Relaxed surfaces of Pd2S3 (Cmcm)

Miller indices refer to the conventional cell with roughly a = 5.8 Å, b = 12.1 Å, c = 5.7 Å. A slab's termination, or an adsorbate's site, needn't be the most stable one. Unless it was free, the lattice is the bulk crystal's, which may come from another functional.

A (010) slab (12 Pd and 18 S atoms), relaxed in r2SCAN+rVV10:
30
Lattice="5.8702 0 0 0 5.6846 0 0 0 29.8447" pbc="T T F"
S 1.039 4.263 7.119
S 4.831 4.263 7.119
S 2.935 1.421 7.633
Pd 1.469 2.843 8.916
Pd 4.402 2.843 8.916
Pd 1.469 5.684 8.916
Pd 4.402 5.684 8.916
S 0 4.263 10.191
S 1.896 1.421 10.714
S 3.974 1.421 10.714
S 1.896 4.263 13.123
S 3.974 4.263 13.123
S 0 1.421 13.647
Pd 1.468 0 14.922
Pd 4.403 0 14.922
Pd 1.468 2.842 14.922
Pd 4.403 2.842 14.922
S 2.935 4.263 16.197
S 1.039 1.421 16.722
S 4.831 1.421 16.722
S 1.039 4.263 19.131
S 4.831 4.263 19.131
S 2.935 1.421 19.653
Pd 1.467 0.001 20.928
Pd 4.404 0.001 20.928
Pd 1.467 2.842 20.928
Pd 4.404 2.842 20.928
S 0 4.263 22.212
S 1.896 1.421 22.725
S 3.974 1.421 22.725

A (113) slab (56 Pd and 84 S atoms), relaxed in r2SCAN+rVV10 with the first 48 atoms held:
140
Lattice="13.3285 0 0 1.0918 16.8015 0 0 0 26.9043" pbc="T T F"
S 5.136 2.983 11.48
S 11.801 2.983 11.48
Pd 4.625 6.326 11.788
Pd 11.289 6.326 11.788
Pd 1.839 14.727 11.788
Pd 8.503 14.727 11.788
S 4.113 9.67 12.096
S 10.778 9.67 12.096
S 0.249 0.174 12.489
S 6.913 0.174 12.489
S 4.558 16.58 12.632
S 11.222 16.58 12.632
Pd 3.332 3.847 12.679
Pd 9.996 3.847 12.679
S 3.198 7.915 12.727
S 9.863 7.915 12.727
Pd 7.21 12.247 12.679
Pd 13.874 12.247 12.679
S 6.415 7.519 12.869
S 13.079 7.519 12.869
S 3.643 14.825 13.263
S 10.307 14.825 13.263
Pd 2.039 1.367 13.571
Pd 8.704 1.367 13.571
Pd 5.917 9.768 13.571
Pd 12.582 9.768 13.571
S 1.528 4.711 13.879
S 8.192 4.711 13.879
S 5.42 12.017 14.272
S 12.084 12.017 14.272
S 1.972 11.62 14.415
S 8.637 11.62 14.415
S 0.613 2.956 14.51
S 7.277 2.956 14.51
Pd 4.625 7.288 14.462
Pd 11.289 7.288 14.462
Pd 1.839 15.689 14.462
Pd 8.503 15.689 14.462
S 3.83 2.56 14.652
S 10.494 2.56 14.652
S 1.057 9.865 15.046
S 7.722 9.865 15.046
Pd 3.332 4.808 15.354
Pd 9.996 4.808 15.354
Pd 7.21 13.209 15.354
Pd 13.874 13.209 15.354
S 6.699 16.553 15.662
S 13.363 16.553 15.662
S 8.397 14.799 7.027
S 4.181 6.619 7.1
S 10.878 6.626 7.096
S 5.998 5.724 7.271
S 12.696 5.736 7.287
S 3.014 13.301 7.344
Pd 3.368 1.576 7.427
Pd 10.08 1.832 7.421
Pd 6.954 10.367 7.373
Pd 13.632 10.371 7.367
S 4.617 14.489 7.443
S 10.215 14.014 7.491
Pd 5.908 7.847 8.237
Pd 12.595 7.862 8.241
Pd 9.754 16.261 8.241
S 1.588 2.627 8.415
S 8.308 2.86 8.426
Pd 3.261 16.034 8.376
S 1.921 9.868 8.873
S 8.57 9.852 8.876
S 5.273 10.075 8.948
S 11.948 10.093 8.948
S 0.631 0.887 9.109
S 7.331 1.128 9.083
Pd 4.637 5.344 9.112
Pd 11.32 5.357 9.115
Pd 1.752 13.791 9.076
Pd 8.439 13.775 9.115
S 10.499 0.575 9.334
S 3.897 0.577 9.413
S 1.102 8.084 9.606
S 7.749 8.061 9.595
Pd 3.352 2.846 9.966
Pd 10.03 2.9 9.983
Pd 7.147 11.329 9.979
Pd 13.812 11.375 9.956
S 6.681 14.602 10.325
S 13.319 14.686 10.355
S 2.833 5.143 10.667
S 9.51 5.171 10.679
S 6.027 4.724 10.81
S 12.7 4.723 10.821
Pd 2.06 0.367 10.908
Pd 8.703 0.448 10.894
Pd 5.932 8.838 10.893
Pd 12.602 8.852 10.895
S 5.735 12.88 10.995
S 12.409 12.923 10.977
S 2.296 12.503 11.051
S 8.993 12.493 11.052
S 2.842 7.081 16.07
S 9.503 7.08 16.064
Pd 2.017 2.335 16.229
Pd 8.68 2.34 16.229
S 6.027 6.695 16.244
S 12.697 6.682 16.236
Pd 5.933 10.715 16.229
Pd 12.59 10.718 16.224
S 5.802 14.806 16.32
S 2.349 14.42 16.432
S 12.503 14.8 16.377
S 8.987 14.435 16.463
S 5.098 4.959 16.892
S 11.755 4.958 16.896
Pd 4.591 8.287 17.249
Pd 11.26 8.282 17.22
Pd 1.812 16.691 17.241
Pd 8.477 16.68 17.238
S 10.84 11.562 17.541
S 4.229 11.571 17.617
S 0.219 2.119 17.775
S 6.873 2.113 17.757
S 9.779 9.902 17.935
Pd 3.197 5.751 17.985
Pd 9.849 5.757 17.982
S 3.148 9.904 18.004
Pd 7.225 14.091 18.021
Pd 13.878 14.228 18.045
S 3.288 1.805 18.146
S 9.943 1.81 18.149
S 6.429 9.435 18.167
S 13.068 9.451 18.176
S 3.693 16.736 18.532
S 10.349 16.749 18.55
Pd 1.843 3.502 18.699
Pd 8.493 3.513 18.679
Pd 6.224 11.687 18.748
Pd 12.68 11.692 18.816
S 1.499 5.593 19.413
S 8.162 5.595 19.425
S 12.571 13.718 19.77
S 7.663 12.959 19.883

A (110) slab (12 Pd and 18 S atoms), relaxed in r2SCAN+rVV10 with the first 10 atoms held:
30
Lattice="5.6846 0 0 0 6.6643 0 0 0 29.0403" pbc="T T F"
S 1.421 1.972 12.41
S 1.421 5.42 12.831
Pd 0 0.546 13.588
Pd 2.842 0.546 13.588
S 4.263 2.336 14.344
S 4.263 5.784 14.765
S 1.421 3.643 15.815
Pd 0 1.839 16.223
Pd 2.842 1.839 16.223
S 4.263 0.034 16.63
S 1.421 5.239 6.706
S 1.421 3.241 7.094
Pd 2.897 4.5 8.379
Pd 5.63 4.5 8.379
S 4.263 6.337 9.056
S 4.263 3.141 9.637
S 1.421 1.05 10.533
Pd 2.843 5.921 10.966
Pd 5.684 5.921 10.966
S 4.263 4.144 11.455
S 1.421 4.596 17.649
S 1.421 1.352 18.118
Pd 0.004 3.171 18.85
Pd 2.839 3.171 18.85
S 4.263 5.007 19.479
S 4.263 1.801 20.077
Pd 2.854 4.655 21.28
Pd 5.673 4.655 21.28
S 1.421 6.345 21.255
S 4.263 2.86 21.865

A (100) slab (20 Pd and 30 S atoms), relaxed in r2SCAN+rVV10 with the first 18 atoms held:
50
Lattice="5.6846 0 0 0 11.9662 0 0 0 27.9168" pbc="T T F"
S 4.263 4.266 11.972
S 1.421 7.7 11.972
S 4.263 1.192 13.01
S 1.421 10.774 13.01
Pd 0 2.992 13.439
Pd 2.842 2.992 13.439
Pd 0 8.975 13.439
Pd 2.842 8.975 13.439
S 1.421 4.791 13.868
S 4.263 7.175 13.868
S 1.421 1.717 14.907
S 4.263 10.249 14.907
S 1.421 4.791 15.945
S 4.263 7.175 15.945
Pd 0 2.992 16.374
Pd 2.842 2.992 16.374
Pd 0 8.975 16.374
Pd 2.842 8.975 16.374
S 4.263 1.268 6.964
S 1.421 10.698 6.964
Pd 0.011 2.799 7.663
Pd 2.831 2.799 7.663
Pd 2.853 9.167 7.663
Pd 5.674 9.167 7.663
S 1.421 4.669 7.946
S 4.263 7.297 7.946
S 1.421 1.634 9.083
S 4.263 10.333 9.083
S 1.421 4.766 10.022
S 4.263 7.2 10.022
Pd 2.845 2.981 10.495
Pd 5.682 2.981 10.495
Pd 0.003 8.985 10.495
Pd 2.84 8.985 10.495
S 4.263 1.172 10.937
S 1.421 10.794 10.937
S 4.263 1.201 16.868
S 1.421 10.765 16.868
S 4.263 4.332 17.792
S 1.421 7.634 17.792
S 4.263 1.318 18.95
S 1.421 10.649 18.95
Pd 2.895 3.143 19.316
Pd 5.632 3.143 19.316
Pd 0.053 8.823 19.316
Pd 2.79 8.823 19.316
S 1.421 4.684 20.295
S 4.263 7.283 20.295
S 1.421 2.81 21.097
S 4.263 9.156 21.097

A (111) slab (16 Pd and 24 S atoms), relaxed in r2SCAN+rVV10 with the first 14 atoms held:
40
Lattice="6.6643 0 0 2.5854 7.7518 0 0 0 28.8858" pbc="T T F"
Pd 6.118 0.878 11.672
Pd 7.411 4.754 11.672
S 5.607 6.073 12.34
S 4.328 1.406 13.193
S 0.881 1.12 13.502
Pd 6.118 2.963 13.605
Pd 7.411 6.839 13.605
S 4.692 4.806 13.707
S 7.909 4.519 14.016
S 2.551 7.604 14.87
Pd 4.826 1.171 15.537
Pd 6.118 5.047 15.537
S 3.021 2.49 16.205
S 4.328 5.575 17.058
S 4.195 6.101 7.032
Pd 0.608 0.191 7.854
Pd 2.414 4.986 7.889
S 5.642 1.809 8.431
S 6.993 4.906 9.236
Pd 7.463 2.605 9.647
S 3.539 4.741 9.827
S 4.68 0.66 9.866
Pd 8.683 6.539 9.98
S 1.254 0.326 10.102
S 2.518 3.396 11.017
S 7.543 5.274 17.381
Pd 4.818 3.256 17.476
Pd 6.113 7.126 17.465
S 2.097 1.22 17.552
S 5.29 0.937 17.921
S 6.625 3.995 18.741
Pd 3.456 1.493 19.371
Pd 4.894 5.357 19.408
S 3.225 6.804 20.197
S 2.1 1.981 21.235
S 2.074 5.612 21.337
Pd 4.975 7.402 21.5
S 4.135 1.539 21.644
Pd 3.469 3.851 21.567
S 5.356 5.14 21.749

A (130) slab (16 Pd and 24 S atoms), relaxed in r2SCAN+rVV10 with the first 18 atoms held:
40
Lattice="5.6846 0 0 0 10.6457 0 0 0 28.8035" pbc="T T F"
S 4.263 6.318 11.939
Pd 0 4.388 12.168
Pd 2.842 4.388 12.168
S 1.421 2.458 12.398
S 1.421 8.182 12.571
S 1.421 9.9 13.738
Pd 0 6.816 13.818
Pd 2.842 6.816 13.818
S 4.263 3.731 13.898
S 4.263 5.45 15.065
S 4.263 0.528 15.238
Pd 0 9.243 15.468
Pd 2.842 9.243 15.468
S 1.421 7.313 15.697
S 1.421 2.391 15.87
Pd 0 1.025 17.117
Pd 2.842 1.025 17.117
S 4.263 8.587 17.197
S 1.421 9.947 7.168
S 1.421 8.371 8.454
S 4.263 1.389 8.672
Pd 2.897 10.097 8.984
Pd 5.63 10.097 8.984
S 1.421 3.303 9.259
S 1.421 5.029 10.432
Pd 0.002 1.96 10.531
Pd 2.84 1.96 10.531
S 4.263 9.532 10.749
S 4.263 0.659 11.833
S 1.421 4.121 17
S 4.263 5.374 18.364
S 4.263 10.303 18.365
Pd 0.005 3.473 18.738
Pd 2.837 3.473 18.738
S 1.421 1.518 19
S 1.421 7.453 19.258
Pd 2.854 5.984 20.096
Pd 5.673 5.984 20.096
S 4.263 2.899 20.487
S 4.263 4.721 21.494

A (152) slab (56 Pd and 84 S atoms), relaxed in r2SCAN+rVV10:
140
Lattice="13.0442 0 0 -0.3288 17.5157 0 0 0 26.5138" pbc="T T F"
S 9.087 15.418 6.493
S 10.96 7.092 6.638
S 12.823 8.218 7.081
S 4.678 0.262 7.48
S 4.081 9.279 7.505
Pd 11.08 15.987 7.497
Pd 5.88 15.803 7.569
S 9.047 10.332 7.694
S 9.344 1.586 7.847
Pd 2.068 8.172 7.849
S 7.871 14.639 7.973
Pd 2.29 16.662 7.955
S 10.275 5.918 8.096
Pd 9.318 8.046 8.054
S 7.083 10.802 8.223
S 0.199 15.715 8.317
Pd 8.568 16.87 8.258
S 7.502 2.343 8.451
Pd 6.009 8.768 8.791
Pd 12.852 0.199 9.048
Pd 6.419 0.386 9.191
Pd 12.671 8.836 9.212
S 12.295 2.544 9.315
S 11.997 11.111 9.286
S 4.088 3.414 9.378
S 3.732 12.264 9.404
Pd 3.775 1.125 9.717
S 4.911 6.955 9.674
Pd 3.407 9.977 9.679
S 3.029 7.676 9.836
Pd 9.981 9.993 9.829
S 5.169 15.814 9.799
Pd 10.357 1.207 9.907
S 2.242 4.137 10.024
S 8.051 8.393 10.042
S 3.172 16.347 9.998
S 1.871 12.895 10.08
S 8.398 0.01 10.532
Pd 7.367 10.716 10.527
Pd 1.225 2.13 10.625
Pd 0.84 10.893 10.719
Pd 7.745 2.282 10.764
S 6.756 13.042 10.927
S 7.023 4.571 11.054
S 11.92 5.452 11.216
S 11.521 14.147 11.176
S 0.188 0.147 11.278
Pd 4.792 11.76 11.437
Pd 5.099 3.109 11.47
Pd 11.634 3.162 11.539
S 12.854 8.935 11.517
Pd 11.262 11.842 11.497
S 10.051 6.155 11.803
S 9.642 14.759 11.831
S 10.935 9.603 11.92
S 11.412 0.871 11.967
S 3.175 1.752 11.978
S 2.859 10.456 11.968
Pd 8.667 12.695 12.334
Pd 2.499 4.04 12.354
Pd 8.974 4.172 12.423
Pd 2.133 12.706 12.387
S 1.81 6.302 12.745
S 1.462 14.974 12.746
S 7.683 10.64 12.848
S 6.356 15.884 12.944
S 6.573 7.377 13.033
S 7.95 2.181 13.076
Pd 6.097 13.591 13.225
Pd 12.532 13.679 13.237
Pd 12.899 5.003 13.277
Pd 6.29 5.091 13.288
S 4.436 16.5 13.438
S 5.813 11.304 13.481
S 6.031 2.797 13.569
S 4.703 8.041 13.665
S 10.925 3.707 13.767
S 10.576 12.379 13.769
Pd 10.253 5.975 14.127
Pd 3.413 14.509 14.09
Pd 3.72 5.987 14.18
Pd 9.888 14.642 14.159
S 1.304 0.295 14.546
S 9.528 8.226 14.546
S 9.211 16.929 14.536
S 1.451 9.078 14.594
S 2.745 3.922 14.683
S 2.336 12.526 14.711
Pd 1.125 6.839 15.016
S 12.577 9.746 14.997
Pd 0.752 15.52 14.974
Pd 7.287 15.572 15.044
Pd 7.594 6.921 15.077
S 12.528 1.019 15.235
S 0.866 4.534 15.337
S 0.467 13.23 15.298
S 5.364 14.11 15.46
S 5.631 5.639 15.587
Pd 4.642 16.399 15.75
Pd 11.547 7.788 15.795
Pd 11.162 16.551 15.889
S 4.318 1.156 15.981
Pd 5.02 7.966 15.987
S 10.516 5.786 16.434
S 9.215 2.334 16.516
S 4.336 10.289 16.472
S 10.145 14.544 16.49
Pd 2.029 17.474 16.607
S 7.218 2.867 16.714
Pd 2.405 8.688 16.685
S 9.358 11.005 16.678
Pd 8.941 0.041 16.797
Pd 8.98 8.704 16.835
S 7.475 11.726 16.84
S 8.655 6.417 17.11
S 8.298 15.268 17.135
S 0.389 7.57 17.228
S 0.092 16.137 17.198
Pd 6.297 0.78 17.322
Pd 12.76 9.846 17.302
Pd 12.907 0.967 17.466
Pd 6.377 9.913 17.723
S 4.885 16.338 18.063
S 12.188 2.966 18.196
Pd 3.818 1.812 18.256
S 5.304 7.879 18.291
S 2.112 12.763 18.418
S 4.516 4.042 18.541
Pd 3.069 10.636 18.46
Pd 10.097 2.02 18.559
Pd 10.318 10.51 18.665
S 3.042 17.095 18.667
S 3.34 8.349 18.82
Pd 6.507 2.879 18.944
S 8.037 0.904 19.034
Pd 1.306 2.695 19.017
S 8.305 9.402 19.009
S 12.608 10.464 19.433
S 1.426 11.589 19.875
S 3.299 3.263 20.021

A (100) slab (20 Pd and 30 S atoms), relaxed in r2SCAN+rVV10:
50
Lattice="5.6846 0 0 0 11.9662 0 0 0 28.9555" pbc="T T F"
S 1.421 8.802 6.829
S 1.421 10.677 7.621
S 4.263 1.189 7.985
Pd 2.896 9.142 8.603
Pd 5.631 9.142 8.603
Pd 0.012 2.713 8.706
Pd 2.831 2.713 8.706
S 1.421 4.582 8.978
S 4.263 7.314 8.976
S 1.421 1.569 10.15
S 4.263 10.343 10.122
S 1.421 4.719 11.052
S 4.263 7.229 11.058
Pd 2.846 2.935 11.546
Pd 5.681 2.935 11.546
Pd 0.002 9.02 11.546
Pd 2.841 9.02 11.546
S 4.263 1.135 12.023
S 1.421 10.803 11.999
S 4.263 4.247 12.996
S 1.421 7.713 12.994
S 4.263 1.183 14.096
S 1.421 10.778 14.079
Pd 0 2.992 14.478
Pd 2.842 2.992 14.478
Pd 0 8.975 14.478
Pd 2.842 8.975 14.478
S 1.421 4.8 14.859
S 4.263 7.171 14.876
S 1.421 1.736 15.959
S 4.263 10.237 15.961
S 1.421 4.848 16.932
S 4.263 7.147 16.956
Pd 0.004 3.048 17.409
Pd 2.839 3.048 17.409
Pd 2.844 8.93 17.409
Pd 5.683 8.93 17.409
S 4.263 1.264 17.904
S 1.421 10.72 17.898
S 4.263 4.415 18.806
S 1.421 7.606 18.834
S 4.263 1.401 19.978
S 1.421 10.636 19.979
Pd 2.854 3.27 20.249
Pd 5.673 3.27 20.249
Pd 0.053 8.808 20.353
Pd 2.789 8.808 20.353
S 1.421 4.794 20.971
S 4.263 7.273 21.335
S 4.263 9.147 22.126

A (121) slab (28 Pd and 42 S atoms), relaxed in r2SCAN+rVV10:
70
Lattice="8.1715 0 0 -0.2624 14.4878 0 0 0 25.8354" pbc="T T F"
S 5.313 4.717 7.172
S 1.5 4.689 7.324
S 1.08 0.198 7.557
Pd 7.324 5.685 7.724
Pd 3.484 5.981 7.738
S 6.609 10.823 7.916
Pd 7.59 12.965 7.955
Pd 2.406 13.138 8.034
S 1.279 6.574 8.262
S 4.704 7.722 8.495
S 3.195 10.916 8.743
S 7.926 9.887 9.221
S 6.189 6.697 9.388
Pd 5.243 11.917 9.453
S 4.612 2.329 9.609
Pd 5.341 4.52 9.557
Pd 1.234 4.678 9.67
Pd 1.099 11.715 9.848
S 2.327 13.689 10.217
S 7.237 12.882 10.272
S 1.262 2.423 10.48
S 6.118 1.54 10.81
Pd 3.33 3.389 11.243
Pd 3.278 10.651 11.193
S 3.973 12.869 11.158
Pd 7.412 3.43 11.291
S 2.482 8.461 11.257
Pd 7.207 10.656 11.285
S 0.573 5.301 11.778
S 5.357 4.454 11.973
S 7.307 8.425 12.232
S 3.983 7.592 12.408
S 0.553 0.044 12.926
Pd 1.317 2.233 12.918
Pd 5.402 2.233 12.918
S 2.08 4.421 12.91
Pd 1.185 9.477 12.918
Pd 5.271 9.477 12.918
S 6.56 11.361 13.427
S 3.235 10.528 13.603
S 5.448 0.012 13.862
S 1.798 13.652 14.058
Pd 3.393 1.035 14.544
Pd 7.475 1.076 14.592
Pd 3.335 8.297 14.55
Pd 7.265 8.303 14.643
S -0.111 10.493 14.579
S 6.57 6.084 14.677
S 4.687 2.926 15.026
S 1.371 2.042 15.355
S 0.044 5.265 15.619
S 3.306 6.071 15.564
Pd 1.272 7.239 15.987
S 6.193 2.137 16.226
Pd 1.136 14.275 16.165
Pd 5.201 14.433 16.279
Pd 5.299 7.036 16.382
S 4.353 12.257 16.447
S 2.616 9.066 16.615
S 7.348 8.038 17.092
S 5.838 11.232 17.34
S 1.092 12.379 17.574
Pd -0.036 5.815 17.801
Pd 2.953 5.989 17.881
S 3.933 8.131 17.919
Pd 7.058 12.973 18.097
Pd 3.218 13.269 18.111
S 1.553 4.268 18.278
S 0.871 14.265 18.512
S 5.23 14.237 18.663

A (001) slab (24 Pd and 36 S atoms), relaxed in r2SCAN+rVV10:
60
Lattice="5.8702 0 0 0 11.9662 0 0 0 31.3338" pbc="T T F"
S 1.95 4.682 7.004
S 3.92 4.682 7.004
S 0 7.646 7.225
Pd 1.508 8.668 8.509
Pd 4.362 8.668 8.509
Pd 1.56 3.316 8.692
Pd 4.31 3.316 8.692
S 1.051 1.334 9.925
S 4.819 1.334 9.925
S 2.935 10.116 9.856
S 1.892 7.058 10.008
S 3.979 7.058 10.008
S 0 4.426 10.175
Pd 1.496 3.092 11.43
Pd 4.374 3.092 11.43
Pd 1.46 8.913 11.35
Pd 4.41 8.913 11.35
S 1.038 10.743 12.736
S 4.832 10.743 12.736
S 0 7.664 12.803
S 2.935 1.744 12.866
S 1.901 4.834 12.932
S 3.969 4.834 12.932
Pd 1.467 8.961 14.19
Pd 4.403 8.961 14.19
Pd 1.461 2.995 14.295
Pd 4.409 2.995 14.295
S 1.897 7.172 15.637
S 3.973 7.172 15.637
S 2.935 10.25 15.595
S 1.038 1.189 15.697
S 4.832 1.189 15.697
S 0 4.267 15.738
Pd 1.474 8.978 17.039
Pd 4.396 8.978 17.039
Pd 1.468 2.978 17.144
Pd 4.402 2.978 17.144
S 1.034 10.817 18.402
S 4.836 10.817 18.402
S 2.935 1.681 18.53
S 0 7.727 18.468
S 1.897 4.76 18.598
S 3.974 4.76 18.598
Pd 1.439 9.076 19.904
Pd 4.431 9.076 19.904
Pd 1.475 2.93 19.984
Pd 4.395 2.93 19.984
S 2.935 10.409 21.158
S 1.043 1.075 21.325
S 4.827 1.075 21.325
S 1.884 7.318 21.409
S 3.986 7.318 21.409
S 0 4.133 21.478
Pd 1.375 9.299 22.642
Pd 4.495 9.299 22.642
Pd 1.427 2.685 22.824
Pd 4.444 2.685 22.824
S 2.935 1.662 24.108
S 0.985 10.665 24.33
S 4.885 10.665 24.33

A (203) slab (32 Pd and 48 S atoms), relaxed in r2SCAN+rVV10 with the first 30 atoms held:
80
Lattice="12.0684 0 0 -6.1359 10.3921 0 0 0 26.8502" pbc="T T F"
Pd -0.39 3.667 11.12
Pd 2.576 8.864 11.12
S 7.106 1.46 11.285
S 4.948 8.977 11.518
S -2.622 7.013 11.75
Pd 3.09 1.681 11.916
Pd 6.056 6.877 11.916
S 2.666 6.74 12.081
S 7.165 4.777 12.314
S -0.926 1.901 12.546
Pd -2.532 4.89 12.712
Pd 0.434 10.086 12.712
S -4.138 7.879 12.877
S -0.16 5.003 13.11
S 4.338 3.04 13.342
Pd 0.949 2.903 13.508
Pd 3.915 8.099 13.508
S 9.627 2.767 13.673
S 2.057 0.803 13.906
S -0.101 8.32 14.138
Pd 4.429 0.916 14.304
Pd 7.395 6.112 14.304
S 2.823 3.905 14.469
S 6.801 1.03 14.702
S 5.163 9.458 14.934
Pd -1.193 4.126 15.1
Pd 1.773 9.322 15.1
S -1.617 9.185 15.265
S 2.882 7.222 15.498
S 6.86 4.346 15.73
S 0.793 8.341 7.013
Pd 0.343 3.267 7.241
Pd 3.007 8.372 7.229
S 4.738 6.784 7.317
S 5.403 8.757 7.565
S 8.504 3.37 7.88
Pd 6.98 6.54 7.899
Pd 3.839 1.324 8.018
S -2.793 6.598 8.408
S 1.649 4.573 8.517
S 7.018 4.438 8.733
Pd -1.741 4.498 8.671
Pd 1.233 9.58 8.79
S -0.633 2.327 9.145
S -2.765 9.892 9.255
Pd 1.753 2.448 9.509
Pd 4.695 7.608 9.532
S 0.168 5.45 9.699
S 4.152 2.595 9.97
S 8.612 0.6 10.162
Pd 5.251 0.455 10.284
Pd 8.205 5.702 10.336
S 1.871 0.295 10.452
S 0.194 8.757 10.75
S 4.177 5.885 10.95
Pd 2.306 2.156 15.905
Pd 5.302 7.345 15.99
S 3.654 10.294 16.092
S 7.653 7.437 16.296
Pd 8.835 5.327 16.537
S 0.106 5.464 16.537
Pd 5.752 0.157 16.677
S 5.442 5.248 16.958
S 9.933 3.183 17.093
S 1.772 0.396 17.396
Pd 3.086 8.561 17.479
Pd 0.197 3.341 17.604
S -1.404 6.369 17.6
S 2.542 3.455 17.875
Pd 3.665 1.406 18.298
S 6.974 1.456 18.25
Pd 7.053 6.275 18.302
S 0.146 1.179 18.351
S -1.418 9.669 18.616
Pd -2.098 4.654 18.951
S 5.502 2.566 19.088
Pd 0.886 9.736 19.079
S 2.073 7.563 19.407
S 3.085 9.303 19.675
S 8.464 5.967 19.99

A (203) slab (32 Pd and 48 S atoms), relaxed in r2SCAN+rVV10 with the first 30 atoms held:
80
Lattice="12.0684 0 0 -6.1359 10.3921 0 0 0 26.8502" pbc="T T F"
Pd -0.39 3.667 11.12
Pd 2.576 8.864 11.12
S 7.106 1.46 11.285
S 4.948 8.977 11.518
S -2.622 7.013 11.75
Pd 3.09 1.681 11.916
Pd 6.056 6.877 11.916
S 2.666 6.74 12.081
S 7.165 4.777 12.314
S -0.926 1.901 12.546
Pd -2.532 4.89 12.712
Pd 0.434 10.086 12.712
S -4.138 7.879 12.877
S -0.16 5.003 13.11
S 4.338 3.04 13.342
Pd 0.949 2.903 13.508
Pd 3.915 8.099 13.508
S 9.627 2.767 13.673
S 2.057 0.803 13.906
S -0.101 8.32 14.138
Pd 4.429 0.916 14.304
Pd 7.395 6.112 14.304
S 2.823 3.905 14.469
S 6.801 1.03 14.702
S 5.163 9.458 14.934
Pd -1.193 4.126 15.1
Pd 1.773 9.322 15.1
S -1.617 9.185 15.265
S 2.882 7.222 15.498
S 6.86 4.346 15.73
S 0.783 8.329 7.025
Pd 0.335 3.287 7.245
Pd 2.998 8.361 7.238
S 4.724 6.771 7.325
S 5.401 8.745 7.558
S 8.504 3.376 7.885
Pd 6.967 6.543 7.898
Pd 3.837 1.353 8.023
S -2.805 6.612 8.411
S 1.65 4.585 8.536
S 7.01 4.44 8.73
Pd -1.749 4.511 8.684
Pd 1.222 9.591 8.786
S -0.642 2.34 9.136
S -2.768 9.903 9.244
Pd 1.745 2.459 9.518
Pd 4.69 7.608 9.532
S 0.164 5.46 9.71
S 4.149 2.602 9.974
S 8.613 0.6 10.161
Pd 5.251 0.464 10.282
Pd 8.2 5.705 10.335
S 1.869 0.3 10.453
S 0.193 8.761 10.746
S 4.174 5.884 10.95
Pd 2.303 2.157 15.906
Pd 5.298 7.345 15.97
S 3.658 10.291 16.098
S 7.639 7.44 16.332
Pd 8.823 5.35 16.516
S 0.116 5.461 16.518
Pd 5.745 0.158 16.682
S 5.42 5.24 16.925
S 9.914 3.236 17.121
S 1.739 0.405 17.401
S -1.389 6.424 17.538
Pd 3.078 8.558 17.478
Pd 0.181 3.364 17.613
S 2.52 3.462 17.869
Pd 3.632 1.412 18.316
S 6.95 1.468 18.258
Pd 7.014 6.285 18.31
S 0.119 1.2 18.354
S -1.447 9.683 18.61
Pd -2.149 4.824 18.942
S 5.469 2.559 19.11
Pd 0.859 9.742 19.076
S 2.041 7.573 19.406
S 3.061 9.31 19.669
S -3.502 6.357 19.918
